Relaxed point defects in SbPO5 (C2/c)

Each is one defect in a periodic cell, named by the atoms that it adds and removes. Nearby atoms may have rearranged, and its site needn't be the most stable one. Unless it was free, the lattice is the bulk crystal's, which may come from another functional.

O in place of one Sb atom (O51P10Sb9, charge -6, atomic moments summing to 0.9 μB), loosely relaxed in r2SCAN:
70
Lattice="-6.5261 -4.0449 6.3073 -7.0599 -4.0449 -6.3887 3.1296 -8.0898 -6.3277" pbc="T T T"
P -4.556 -11.024 -11.231
O -5.395 -10.264 -10.193
O -6.992 -12.5 -8.926
O -2.188 -10.299 -8.864
O -3.759 -8.37 -8.574
P -6.327 -13.463 -7.98
O -6.336 -8.803 -8.032
O 0.367 -8.841 -7.995
P -3.016 -9.461 -7.884
O -3.987 -10.408 -7.149
O -5.519 -12.717 -6.911
O -2.12 -8.832 -6.817
O -7.942 -11.047 -6.464
Sb -7.085 -8.122 -6.426
Sb -0.303 -8.147 -6.323
O -5.262 -7.326 -5.98
O 1.527 -7.784 -5.773
O -10.093 -14.36 -5.712
O -3.375 -5.776 -5.616
O -6.639 -9.543 -5.17
O -10.281 -11.769 -5.017
P -7.813 -10.753 -5.014
P -4.359 -6.741 -4.918
O -7.819 -7.209 -4.835
O -4.333 -11.394 -4.734
O -1.02 -7.414 -4.705
O -9.057 -12.101 -4.641
O -8.809 -9.826 -4.153
O -3.609 -7.851 -4.246
O -1.956 -9.94 -4.051
O -6.986 -11.601 -3.977
O -7.031 -4.088 -4.028
O -5.16 -5.969 -3.865
Sb -8.584 -8.094 -3.312
Sb -5.287 -12.021 -3.176
Sb -5.245 -4.09 -3.213
Sb -1.912 -8.051 -3.088
O -11.942 -10.126 -2.582
O -1.926 -6.082 -2.607
O -6.875 -8.482 -2.401
O -8.503 -6.282 -2.441
O -3.458 -4.17 -2.425
O -5.172 -10.264 -2.288
O -9.513 -8.764 -1.738
O -2.74 -8.805 -1.679
P -2.789 -5.323 -1.551
O -6.131 -4.791 -1.64
P -6.175 -9.45 -1.404
O -7.267 -10.51 -0.97
O -10.524 -6.247 -0.963
O -0.287 -2.232 -0.869
O -3.791 -6.098 -0.835
O -12.109 -8.606 -0.594
O -1.876 -4.448 -0.636
O -5.591 -8.778 -0.249
Sb -10.276 -8.037 -0.14
Sb -6.802 -4.109 -0.001
O -8.465 -7.38 0.357
O -4.938 -3.609 0.501
O -3.143 -1.897 0.709
O -6.587 -5.879 0.885
O -10.89 -7.404 1.543
P -7.735 -6.716 1.542
P -4.161 -2.732 1.498
O -8.653 -5.71 2.253
O -3.391 -3.658 2.426
O -7.225 -7.731 2.486
Sb -4.983 -8.209 2.911
O -6.633 -4.326 3.925
P -5.816 -5.365 4.713

O in place of one P atom (O51P9Sb10, charge +1, atomic moments summing to 1.7 μB), loosely relaxed in r2SCAN:
70
Lattice="-6.5261 -4.0449 6.3073 -7.0599 -4.0449 -6.3887 3.1296 -8.0898 -6.3277" pbc="T T T"
O -4.887 -12.55 -10.858
O -3.943 -11.703 -10.337
O -3.64 -8.523 -8.984
O -7.059 -12.623 -8.915
O -1.953 -10.346 -8.798
P -2.905 -9.441 -8.003
O -6.209 -8.776 -8.041
P -6.274 -13.509 -7.949
O 0.545 -8.792 -7.904
O -3.889 -10.307 -7.206
O -5.511 -12.593 -6.997
O -2.11 -8.553 -7.038
Sb -3.692 -12.106 -6.359
Sb -7.02 -8.101 -6.413
Sb -0.304 -8.15 -6.322
O -6.95 -9.958 -5.699
O 1.764 -8.023 -5.666
O -5.188 -7.707 -5.727
O -8.688 -11.77 -5.647
O -3.473 -5.879 -5.565
O -0.114 -9.95 -5.523
O -4.473 -11.347 -4.789
P -7.877 -10.788 -4.793
O -7.833 -7.403 -4.815
P -4.433 -6.779 -4.776
O -1.007 -7.402 -4.717
O 1.655 -5.62 -4.371
O -8.87 -9.882 -4.056
O -5.442 -5.912 -4
O -2.068 -9.924 -3.92
O -7.061 -11.591 -3.784
O -3.647 -7.632 -3.781
Sb -5.215 -12.087 -3.197
Sb -8.634 -8.102 -3.215
Sb -5.202 -4.107 -3.209
Sb -1.833 -8.125 -3.125
O -3.33 -4.501 -2.686
O -6.828 -8.703 -2.62
O -11.74 -10.211 -2.367
O -8.406 -6.293 -2.404
O -1.582 -6.292 -2.366
O -4.948 -10.312 -2.324
P -2.541 -5.321 -1.67
P -5.965 -9.421 -1.591
O -9.376 -8.833 -1.607
O -6.013 -4.763 -1.613
O -2.639 -8.763 -1.483
O -5.262 -8.322 -0.789
O -10.389 -6.291 -0.842
O -3.563 -6.103 -0.828
O -1.777 -4.376 -0.765
O -0.148 -2.217 -0.767
O -12.049 -8.461 -0.656
O -6.8 -10.299 -0.638
Sb -10.185 -8.094 -0.042
Sb -3.482 -7.863 -0.001
O -8.365 -7.626 0.635
O -4.997 -3.601 0.641
O -6.628 -5.823 0.758
O -3.964 -9.682 0.977
O -11.006 -7.358 1.522
O -4.214 -7.04 1.561
P -7.599 -6.693 1.564
P -4.221 -2.723 1.615
O -8.587 -5.809 2.341
O -6.789 -7.557 2.539
O -3.427 -3.599 2.576
Sb -4.908 -7.886 3.133
O -6.517 -4.497 3.764
P -5.734 -5.328 4.772

O in place of one P atom (O51P9Sb10, charge +3), loosely relaxed in r2SCAN:
70
Lattice="-6.5261 -4.0449 6.3073 -7.0599 -4.0449 -6.3887 3.1296 -8.0898 -6.3277" pbc="T T T"
O -4.576 -10.54 -10.952
O -3.69 -8.722 -9.1
O -7.047 -12.594 -8.934
O -1.815 -10.353 -8.676
P -6.289 -13.501 -7.966
P -2.92 -9.491 -8.028
O -6.24 -8.849 -7.992
O 0.673 -8.801 -7.823
O -3.879 -10.323 -7.186
O -2.224 -8.455 -7.124
O -5.536 -12.615 -6.96
O 1.428 -8.117 -6.698
Sb -7.005 -8.105 -6.362
Sb -3.744 -12.085 -6.312
Sb -0.517 -8.041 -6.296
O -5.164 -7.593 -5.782
O -8.655 -11.709 -5.735
O -10.39 -14.094 -5.641
O -6.845 -9.946 -5.6
O -0.202 -9.869 -5.627
O -3.391 -5.819 -5.555
O -4.458 -11.245 -4.782
P -7.844 -10.797 -4.79
O -7.774 -7.33 -4.796
P -4.367 -6.739 -4.8
O -1.012 -7.283 -4.651
O 1.377 -5.884 -4.235
O -8.82 -9.895 -4.031
O -2.06 -9.916 -3.966
O -5.311 -5.849 -3.963
O -7.066 -11.687 -3.797
O -3.611 -7.655 -3.841
Sb -4.982 -4.03 -3.273
Sb -5.18 -12.056 -3.244
Sb -8.614 -8.077 -3.248
Sb -1.832 -8.138 -3.11
O -6.914 -4.094 -2.845
O -6.784 -8.528 -2.559
O -3.237 -4.438 -2.554
O -5.041 -10.305 -2.368
O -11.76 -10.231 -2.444
O -8.42 -6.289 -2.398
O -1.601 -6.336 -2.288
O -9.413 -8.836 -1.685
O -6.158 -4.76 -1.712
P -6.045 -9.436 -1.597
P -2.542 -5.389 -1.558
O -2.666 -8.869 -1.535
O -10.438 -6.286 -0.901
O -3.663 -6.194 -0.85
O -0.185 -2.291 -0.872
O -7.067 -10.322 -0.846
O -12.048 -8.563 -0.63
O -5.278 -8.578 -0.576
O -1.798 -4.531 -0.561
Sb -10.176 -8.085 -0.122
Sb -3.45 -7.979 -0.054
O -8.37 -7.568 0.577
O -5.013 -3.601 0.567
O -6.592 -5.799 0.778
O -10.995 -7.258 1.429
P -7.583 -6.703 1.545
P -4.227 -2.709 1.542
O -4.189 -7.349 1.572
O -8.539 -5.806 2.364
O -6.792 -7.618 2.492
O -3.383 -3.576 2.453
Sb -4.969 -7.954 3.198
O -6.505 -4.465 3.768
P -5.746 -5.363 4.749

O in place of one P atom (O51P9Sb10, charge -1), loosely relaxed in r2SCAN:
70
Lattice="-6.5261 -4.0449 6.3073 -7.0599 -4.0449 -6.3887 3.1296 -8.0898 -6.3277" pbc="T T T"
O -4.584 -10.592 -11.211
O -3.999 -11.762 -9.813
Sb -5.481 -8.099 -9.555
O -7.054 -12.602 -8.904
O -3.641 -8.583 -8.91
O -1.843 -10.329 -8.682
P -6.26 -13.487 -7.954
O 0.378 -8.903 -8.048
P -2.846 -9.45 -7.927
O -6.265 -8.819 -7.947
O -3.828 -10.327 -7.125
O -5.488 -12.597 -6.99
O -2.093 -8.545 -6.954
Sb -7.06 -8.083 -6.382
Sb -0.198 -8.095 -6.364
O 1.665 -7.696 -6.241
O -8.641 -11.623 -5.818
O -5.216 -7.636 -5.744
O -6.858 -9.887 -5.58
O -3.453 -5.872 -5.564
O -0.075 -9.936 -5.546
O -10.154 -13.92 -5.433
O -4.448 -11.413 -4.78
P -7.857 -10.769 -4.821
O -7.855 -7.351 -4.807
O -1.008 -7.382 -4.763
P -4.435 -6.753 -4.774
O 1.15 -5.708 -4.088
O -8.831 -9.89 -4.02
O -5.4 -5.89 -3.969
O -7.092 -11.688 -3.889
O -2.03 -9.915 -3.947
O -3.647 -7.659 -3.829
Sb -5.256 -12.154 -3.212
Sb -8.609 -8.084 -3.208
Sb -1.808 -8.096 -3.191
Sb -5.278 -4.04 -3.187
O -6.763 -8.51 -2.584
O -3.378 -4.487 -2.612
O -5.064 -10.319 -2.463
O -11.801 -10.336 -2.434
O -8.402 -6.279 -2.402
O -1.631 -6.28 -2.393
P -6.033 -9.468 -1.631
O -9.394 -8.825 -1.629
O -2.621 -8.819 -1.581
P -2.618 -5.374 -1.639
O -5.904 -4.835 -1.527
O -7.065 -10.328 -0.911
O -3.631 -6.253 -0.878
O -10.37 -6.283 -0.84
O -0.2 -2.237 -0.799
O -12.021 -8.544 -0.728
O -5.24 -8.603 -0.641
O -1.846 -4.515 -0.643
Sb -10.186 -8.103 -0.046
Sb -3.441 -8.019 -0.046
Sb -6.773 -4.055 -0.027
O -8.334 -7.677 0.604
O -4.951 -3.632 0.676
O -6.597 -5.877 0.767
O -11.007 -7.371 1.51
O -4.15 -7.307 1.56
P -7.591 -6.74 1.555
P -4.169 -2.703 1.592
O -8.621 -5.836 2.242
O -6.829 -7.541 2.598
O -3.393 -3.572 2.584
O -6.534 -4.548 3.732
P -5.747 -5.402 4.719

O in place of one P atom (O51P9Sb10, charge -3), loosely relaxed in r2SCAN:
70
Lattice="-6.5261 -4.0449 6.3073 -7.0599 -4.0449 -6.3887 3.1296 -8.0898 -6.3277" pbc="T T T"
O -5.032 -11.162 -10.526
O -5.768 -10.244 -9.76
O -4.198 -11.945 -9.611
O -7.068 -12.585 -8.87
O -1.995 -10.279 -8.767
O -3.588 -8.33 -8.609
O 0.189 -8.914 -8.162
O -6.253 -8.719 -8.052
P -6.284 -13.499 -7.951
P -2.857 -9.416 -7.835
O -3.87 -10.334 -7.108
O -5.499 -12.644 -6.963
O -2.013 -8.725 -6.777
Sb -7.043 -8.063 -6.486
Sb -0.094 -8.101 -6.367
O 1.662 -7.585 -6.39
O -8.569 -11.366 -6.029
O -5.213 -7.544 -5.81
O -6.719 -9.802 -5.564
O 0.019 -9.951 -5.488
O -3.432 -5.824 -5.515
O -10.29 -13.256 -4.89
P -7.742 -10.75 -4.919
O -4.415 -11.468 -4.762
O -7.827 -7.399 -4.841
P -4.443 -6.729 -4.787
O -0.982 -7.418 -4.748
O -7.019 -11.831 -4.144
O -8.671 -9.957 -3.97
O -5.416 -5.877 -3.968
O -1.97 -9.942 -3.909
O -3.674 -7.685 -3.878
Sb -11.765 -12.302 -3.465
Sb -5.258 -12.203 -3.199
Sb -8.584 -8.116 -3.227
Sb -1.824 -8.083 -3.179
Sb -5.342 -4.007 -3.208
O -5.184 -10.302 -2.575
O -3.431 -4.427 -2.61
O -11.872 -10.381 -2.491
O -6.779 -8.423 -2.497
O -1.679 -6.216 -2.492
O -8.451 -6.297 -2.42
O -9.439 -8.827 -1.664
P -2.664 -5.365 -1.672
P -6.056 -9.47 -1.606
O -2.65 -8.769 -1.576
O -5.885 -4.81 -1.527
O -3.658 -6.274 -0.956
O -7.128 -10.336 -0.947
O -10.421 -6.288 -0.859
O -0.267 -2.204 -0.836
O -12.028 -8.607 -0.729
O -1.867 -4.521 -0.67
O -5.23 -8.652 -0.624
Sb -10.226 -8.103 -0.076
Sb -6.771 -4.071 -0.019
Sb -3.419 -8.007 0.069
O -8.387 -7.635 0.518
O -4.932 -3.578 0.625
O -6.602 -5.905 0.701
O -11.096 -7.364 1.474
O -4.297 -6.949 1.489
P -7.519 -6.835 1.506
P -4.127 -2.709 1.587
O -6.713 -7.81 2.329
O -8.46 -5.975 2.36
O -3.376 -3.657 2.533
O -6.519 -4.502 3.729
P -5.747 -5.442 4.667

O in place of one P atom (O51P9Sb10, charge -5), loosely relaxed in r2SCAN:
70
Lattice="-6.5261 -4.0449 6.3073 -7.0599 -4.0449 -6.3887 3.1296 -8.0898 -6.3277" pbc="T T T"
Sb -3.136 -11.465 -10.364
Sb -5.424 -8.173 -9.537
O -4.826 -10.232 -9.389
O -7.062 -12.904 -9.067
O -2.228 -10.06 -9.057
O -3.688 -8.127 -8.477
O 0.547 -8.979 -8.09
P -6.25 -13.552 -7.965
O -6.421 -8.773 -7.994
P -2.828 -9.265 -7.918
O -5.599 -12.488 -7.098
O -1.792 -8.598 -7.045
O -3.674 -10.119 -6.937
Sb -3.634 -12.087 -6.546
Sb 0.043 -8.22 -6.325
Sb -7.036 -8.092 -6.348
O -8.453 -11.594 -5.847
O 1.784 -7.886 -5.85
O -5.167 -7.725 -5.813
O -3.426 -5.993 -5.594
O -9.884 -13.939 -5.451
O -6.704 -9.85 -5.442
O -4.388 -11.482 -4.862
P -7.751 -10.768 -4.802
O -1.044 -7.556 -4.814
O -7.834 -7.376 -4.75
P -4.484 -6.787 -4.764
O -4.342 -3.388 -4.729
O 0.642 -5.44 -4.329
O -2.039 -10.033 -4.059
O -5.467 -5.957 -4.065
O -8.766 -9.927 -4
O -7.03 -11.679 -3.823
O -3.67 -7.734 -3.838
O 0.975 -6.606 -3.569
Sb -5.181 -12.197 -3.268
Sb -1.832 -8.197 -3.219
Sb -8.574 -8.134 -3.16
O -4.971 -10.362 -2.504
O -6.735 -8.61 -2.549
O -3.175 -4.61 -2.473
O -11.813 -10.336 -2.421
O -1.501 -6.495 -2.27
O -8.314 -6.353 -2.318
O -6.203 -4.417 -1.924
P -5.92 -9.529 -1.617
O -2.532 -8.986 -1.627
O -9.357 -8.87 -1.584
P -2.532 -5.542 -1.557
O -6.882 -10.434 -0.873
O -3.511 -6.496 -0.803
O -10.279 -6.355 -0.789
O -0.194 -2.23 -0.764
O -11.99 -8.57 -0.699
O -5.109 -8.643 -0.697
O -1.76 -4.794 -0.404
Sb -10.135 -8.186 0.045
Sb -3.249 -8.3 0.058
O -6.692 -5.914 0.431
O -8.248 -7.821 0.671
O -4.924 -3.834 0.672
O -3.175 -2.047 0.717
P -7.535 -6.706 1.442
P -4.162 -2.848 1.548
O -4.022 -7.42 1.618
O -8.611 -5.789 2.05
O -6.679 -7.21 2.561
O -3.378 -3.657 2.608
O -6.475 -4.515 3.754
P -5.723 -5.419 4.738

O in place of one P atom (O51P9Sb10, charge +2, atomic moments summing to 0.8 μB), loosely relaxed in r2SCAN:
70
Lattice="-6.5261 -4.0449 6.3073 -7.0599 -4.0449 -6.3887 3.1296 -8.0898 -6.3277" pbc="T T T"
O -5.293 -11.995 -10.639
O -4.257 -11.983 -9.86
O -3.667 -8.591 -9.068
O -7.075 -12.637 -8.89
O -1.931 -10.341 -8.787
P -2.941 -9.459 -8.039
O -6.191 -8.783 -8.036
P -6.276 -13.514 -7.931
O 0.591 -8.775 -7.884
O -3.905 -10.325 -7.232
O -2.191 -8.506 -7.09
O -5.499 -12.598 -6.993
Sb -3.681 -12.115 -6.369
Sb -7.001 -8.095 -6.395
Sb -0.399 -8.127 -6.407
O -8.661 -11.742 -5.696
O -6.898 -9.944 -5.666
O -5.169 -7.666 -5.744
O -0.118 -9.909 -5.584
O 1.951 -8.105 -5.513
O -3.448 -5.851 -5.549
O -4.454 -11.343 -4.801
P -7.858 -10.781 -4.8
O -7.813 -7.365 -4.814
P -4.412 -6.761 -4.777
O -0.962 -7.403 -4.735
O 1.658 -5.687 -4.413
O -8.858 -9.886 -4.057
O -2.057 -9.909 -3.971
O -5.409 -5.896 -3.976
O -7.064 -11.615 -3.794
O -3.625 -7.63 -3.799
Sb -5.209 -12.075 -3.208
Sb -8.624 -8.098 -3.235
Sb -5.083 -4.112 -3.171
Sb -1.826 -8.132 -3.137
O -3.229 -4.477 -2.696
O -6.814 -8.653 -2.616
O -11.731 -10.19 -2.413
O -8.42 -6.296 -2.399
O -1.538 -6.313 -2.376
O -4.958 -10.301 -2.344
P -2.489 -5.347 -1.671
P -5.968 -9.41 -1.608
O -9.39 -8.821 -1.628
O -5.966 -4.771 -1.62
O -2.637 -8.814 -1.512
O -3.563 -6.125 -0.886
O -10.395 -6.282 -0.811
O -0.148 -2.235 -0.814
O -6.837 -10.282 -0.672
O -12.05 -8.481 -0.664
O -5.247 -8.366 -0.746
O -1.751 -4.43 -0.724
Sb -10.197 -8.094 -0.053
Sb -3.444 -7.882 -0.055
O -8.393 -7.623 0.647
O -4.982 -3.591 0.601
O -6.626 -5.835 0.75
O -3.945 -9.815 1.005
O -11.108 -7.349 1.497
O -4.201 -7.132 1.531
P -7.602 -6.699 1.56
P -4.203 -2.708 1.568
O -8.569 -5.814 2.361
O -6.787 -7.588 2.516
O -3.4 -3.567 2.53
Sb -4.927 -7.876 3.141
O -6.514 -4.475 3.758
P -5.734 -5.326 4.749

O in place of one P atom (O51P9Sb10, charge +4, atomic moments summing to 2.6 μB), loosely relaxed in r2SCAN:
70
Lattice="-6.5261 -4.0449 6.3073 -7.0599 -4.0449 -6.3887 3.1296 -8.0898 -6.3277" pbc="T T T"
O -4.669 -10.491 -10.938
O -3.693 -8.705 -9.137
O -7.026 -12.605 -8.963
O -1.86 -10.39 -8.741
P -2.969 -9.515 -8.095
P -6.275 -13.507 -7.989
O -6.234 -8.823 -7.987
O 0.636 -8.76 -7.779
O -3.933 -10.405 -7.313
O -2.284 -8.524 -7.129
O -5.521 -12.626 -6.973
O 1.439 -8.262 -6.763
Sb -6.987 -8.108 -6.363
Sb -3.767 -12.071 -6.271
Sb -0.65 -8.043 -6.242
O -5.152 -7.583 -5.763
O -8.625 -11.721 -5.714
O -10.376 -14.015 -5.57
O -6.823 -9.941 -5.577
O -0.191 -9.848 -5.634
O -3.389 -5.795 -5.529
O -4.452 -11.153 -4.788
P -7.831 -10.793 -4.785
O -7.734 -7.316 -4.788
P -4.354 -6.739 -4.787
O -1.075 -7.266 -4.608
O 1.266 -5.758 -4.223
O -8.824 -9.899 -4.039
O -2.056 -9.897 -3.976
O -5.313 -5.824 -3.952
O -3.617 -7.634 -3.803
O -7.051 -11.661 -3.75
Sb -5.16 -12.035 -3.288
Sb -8.592 -8.094 -3.275
Sb -4.834 -4.036 -3.319
Sb -1.844 -8.142 -3.042
O -6.905 -4.253 -2.765
O -6.779 -8.628 -2.575
O -3.145 -4.422 -2.536
O -11.781 -10.283 -2.447
O -8.385 -6.293 -2.412
O -4.992 -10.373 -2.261
O -1.549 -6.344 -2.244
O -9.382 -8.856 -1.705
O -6.099 -4.737 -1.741
P -6.014 -9.447 -1.563
O -2.673 -8.879 -1.496
P -2.503 -5.413 -1.514
O -10.428 -6.296 -0.947
O -3.647 -6.21 -0.861
O -7.014 -10.361 -0.774
O -0.197 -2.264 -0.841
O -12.041 -8.553 -0.683
O -5.281 -8.544 -0.586
O -1.792 -4.538 -0.512
Sb -10.178 -8.093 -0.17
Sb -3.443 -7.992 0.006
O -5.023 -3.56 0.531
O -8.387 -7.542 0.551
O -6.601 -5.78 0.776
O -10.99 -7.228 1.377
P -7.61 -6.69 1.534
P -4.231 -2.701 1.544
O -4.211 -7.241 1.565
O -8.582 -5.766 2.325
O -3.373 -3.568 2.429
O -6.846 -7.58 2.503
Sb -5.004 -8.001 3.128
O -6.523 -4.503 3.733
P -5.74 -5.39 4.722

O in place of one P atom (O51P9Sb10, charge -2, atomic moments summing to 0.9 μB), loosely relaxed in r2SCAN:
70
Lattice="-6.5261 -4.0449 6.3073 -7.0599 -4.0449 -6.3887 3.1296 -8.0898 -6.3277" pbc="T T T"
O -4.811 -11.013 -10.599
O -5.7 -10.256 -9.838
O -4.205 -11.978 -9.713
O -7.082 -12.591 -8.882
O -2.009 -10.281 -8.797
O -3.61 -8.333 -8.627
O 0.308 -8.877 -8.066
O -6.256 -8.732 -8.095
P -6.295 -13.507 -7.964
P -2.889 -9.43 -7.868
O -3.897 -10.353 -7.152
O -5.509 -12.65 -6.977
O -2.05 -8.73 -6.808
Sb -7.028 -8.074 -6.5
Sb -0.189 -8.128 -6.328
O 1.65 -7.738 -6.093
O -8.56 -11.361 -6.034
O -5.205 -7.549 -5.829
O -6.701 -9.815 -5.576
O -0.024 -9.958 -5.485
O -3.427 -5.829 -5.517
O -10.305 -13.138 -4.869
P -7.734 -10.749 -4.922
O -7.815 -7.413 -4.85
O -4.417 -11.458 -4.773
P -4.44 -6.738 -4.797
O -1.018 -7.425 -4.731
O -7.015 -11.824 -4.119
O -8.661 -9.961 -3.975
O -5.414 -5.885 -3.976
O -1.991 -9.959 -3.895
O -3.684 -7.698 -3.883
Sb -11.78 -12.239 -3.468
Sb -5.251 -12.199 -3.215
Sb -8.585 -8.12 -3.242
Sb -1.855 -8.103 -3.151
Sb -5.313 -4.029 -3.217
O -3.406 -4.402 -2.631
O -11.876 -10.356 -2.501
O -5.135 -10.346 -2.474
O -6.775 -8.475 -2.497
O -1.681 -6.228 -2.498
O -8.458 -6.299 -2.437
O -9.422 -8.831 -1.666
P -2.646 -5.346 -1.692
P -6.043 -9.476 -1.58
O -5.915 -4.812 -1.563
O -2.68 -8.761 -1.55
O -3.671 -6.223 -0.977
O -7.08 -10.359 -0.877
O -10.43 -6.299 -0.874
O -0.263 -2.216 -0.841
O -12.033 -8.614 -0.713
O -1.843 -4.516 -0.688
O -5.233 -8.653 -0.59
Sb -10.229 -8.111 -0.084
Sb -6.786 -4.077 -0.042
Sb -3.43 -7.92 0.058
O -8.406 -7.624 0.529
O -4.96 -3.583 0.615
O -6.622 -5.898 0.699
O -11.113 -7.363 1.463
O -4.322 -6.894 1.481
P -7.525 -6.837 1.506
P -4.157 -2.733 1.596
O -6.706 -7.83 2.301
O -8.443 -5.981 2.396
O -3.387 -3.68 2.52
O -6.535 -4.469 3.775
P -5.753 -5.434 4.674

O in place of one P atom (O51P9Sb10, charge -4, atomic moments summing to 0.9 μB), loosely relaxed in r2SCAN:
70
Lattice="-6.5261 -4.0449 6.3073 -7.0599 -4.0449 -6.3887 3.1296 -8.0898 -6.3277" pbc="T T T"
Sb -3.006 -11.584 -10.277
O -4.965 -10.417 -9.337
O -7.057 -12.871 -9.059
O -2.176 -10.119 -9.033
O -3.681 -8.189 -8.576
O 0.563 -8.942 -8.059
P -6.248 -13.552 -7.973
O -6.374 -8.765 -8.016
P -2.827 -9.296 -7.945
O -5.573 -12.515 -7.09
O -1.839 -8.574 -7.062
O -3.715 -10.14 -7.004
Sb -3.629 -12.099 -6.539
Sb -7.025 -8.098 -6.359
Sb -0.008 -8.213 -6.315
O -8.447 -11.618 -5.839
O 1.732 -7.881 -5.762
O -5.159 -7.711 -5.808
O -3.424 -5.973 -5.596
O -6.699 -9.862 -5.475
O -10.018 -13.892 -5.295
O -4.386 -11.47 -4.867
P -7.743 -10.77 -4.813
O -1.086 -7.553 -4.812
O -7.819 -7.37 -4.768
P -4.482 -6.762 -4.765
O 0.654 -5.443 -4.305
O -5.475 -5.906 -4.095
O -2.047 -10.039 -4.042
O -8.762 -9.921 -4.025
O -7.022 -11.661 -3.813
O -3.688 -7.695 -3.814
O 1.025 -6.65 -3.73
Sb -5.177 -12.173 -3.269
Sb -11.951 -12.129 -3.235
Sb -1.852 -8.209 -3.206
Sb -8.565 -8.132 -3.188
O -6.733 -8.609 -2.551
O -4.965 -10.357 -2.478
O -3.168 -4.644 -2.516
O -11.794 -10.298 -2.403
O -1.47 -6.51 -2.274
O -8.319 -6.35 -2.337
O -6.154 -4.456 -1.912
P -5.924 -9.517 -1.606
O -2.537 -9.007 -1.605
O -9.352 -8.868 -1.605
P -2.515 -5.552 -1.581
O -6.887 -10.424 -0.858
O -3.484 -6.501 -0.81
O -10.283 -6.359 -0.806
O -0.184 -2.227 -0.767
O -5.12 -8.634 -0.677
O -11.997 -8.543 -0.677
O -1.74 -4.777 -0.448
Sb -10.121 -8.181 0.023
Sb -3.249 -8.3 0.075
O -6.67 -5.906 0.472
O -8.249 -7.799 0.664
O -4.933 -3.82 0.662
O -3.201 -2.03 0.706
P -7.537 -6.701 1.456
P -4.17 -2.843 1.547
O -10.832 -7.415 1.572
O -4.079 -7.354 1.588
O -8.597 -5.79 2.091
O -6.692 -7.254 2.571
O -3.373 -3.655 2.59
O -6.475 -4.506 3.758
P -5.723 -5.391 4.754

Sb in place of one O atom (O49P10Sb11, charge +1), loosely relaxed in r2SCAN:
70
Lattice="-6.5261 -4.0449 6.3073 -7.0599 -4.0449 -6.3887 3.1296 -8.0898 -6.3277" pbc="T T T"
P -4.724 -11.049 -11.126
O -3.956 -11.914 -10.121
O -7.051 -12.586 -8.953
O -3.628 -8.618 -8.974
O -1.883 -10.398 -8.706
P -6.323 -13.507 -7.985
P -2.878 -9.475 -7.984
O -6.279 -8.88 -7.953
O 0.483 -8.87 -7.962
O -3.888 -10.342 -7.19
O -5.56 -12.654 -6.968
O -2.125 -8.605 -6.975
Sb -3.761 -12.123 -6.402
Sb -0.288 -8.134 -6.378
Sb -7.009 -8.033 -6.404
O -8.293 -11.716 -5.886
O -5.167 -7.558 -5.835
O 1.569 -7.89 -5.719
O -10.234 -14.273 -5.618
O -0.114 -9.984 -5.614
O -6.752 -9.778 -5.491
O -3.391 -5.831 -5.548
P -7.733 -10.768 -4.867
O -4.469 -11.382 -4.797
O -1.055 -7.411 -4.777
O -7.818 -7.318 -4.804
P -4.39 -6.739 -4.809
O -8.907 -9.89 -4.214
O 1.327 -6.16 -3.958
O -5.375 -5.91 -3.974
O -2.009 -9.943 -3.946
O -3.648 -7.69 -3.875
O -7.071 -11.501 -3.708
Sb 1.442 -4.264 -3.258
Sb -5.246 -12.096 -3.182
Sb -8.533 -8.071 -3.204
Sb -1.834 -8.077 -3.175
Sb -5.216 -4.097 -3.194
O -6.756 -8.602 -2.601
O -3.357 -4.47 -2.604
O -11.8 -10.149 -2.535
O -8.434 -6.266 -2.437
O -4.985 -10.336 -2.329
O -1.673 -6.288 -2.327
O -9.419 -8.828 -1.691
P -6.005 -9.47 -1.569
O -2.613 -8.877 -1.631
P -2.595 -5.308 -1.587
O -5.979 -4.822 -1.554
O -10.465 -6.312 -0.94
O -0.17 -2.219 -0.863
O -7.02 -10.364 -0.835
O -3.58 -6.07 -0.687
O -1.785 -4.401 -0.664
O -5.273 -8.582 -0.593
O -12.057 -8.522 -0.642
Sb -10.205 -8.091 -0.077
Sb -3.261 -8.339 0.077
O -8.372 -7.481 0.43
O -4.989 -3.719 0.699
O -6.533 -5.864 0.92
O -10.954 -7.384 1.533
Sb -4.187 -5.869 1.521
P -7.702 -6.739 1.586
P -4.192 -2.698 1.567
O -8.676 -5.74 2.214
O -3.387 -3.695 2.451
O -7.126 -7.677 2.602
O -6.532 -4.426 3.761
P -5.734 -5.323 4.711
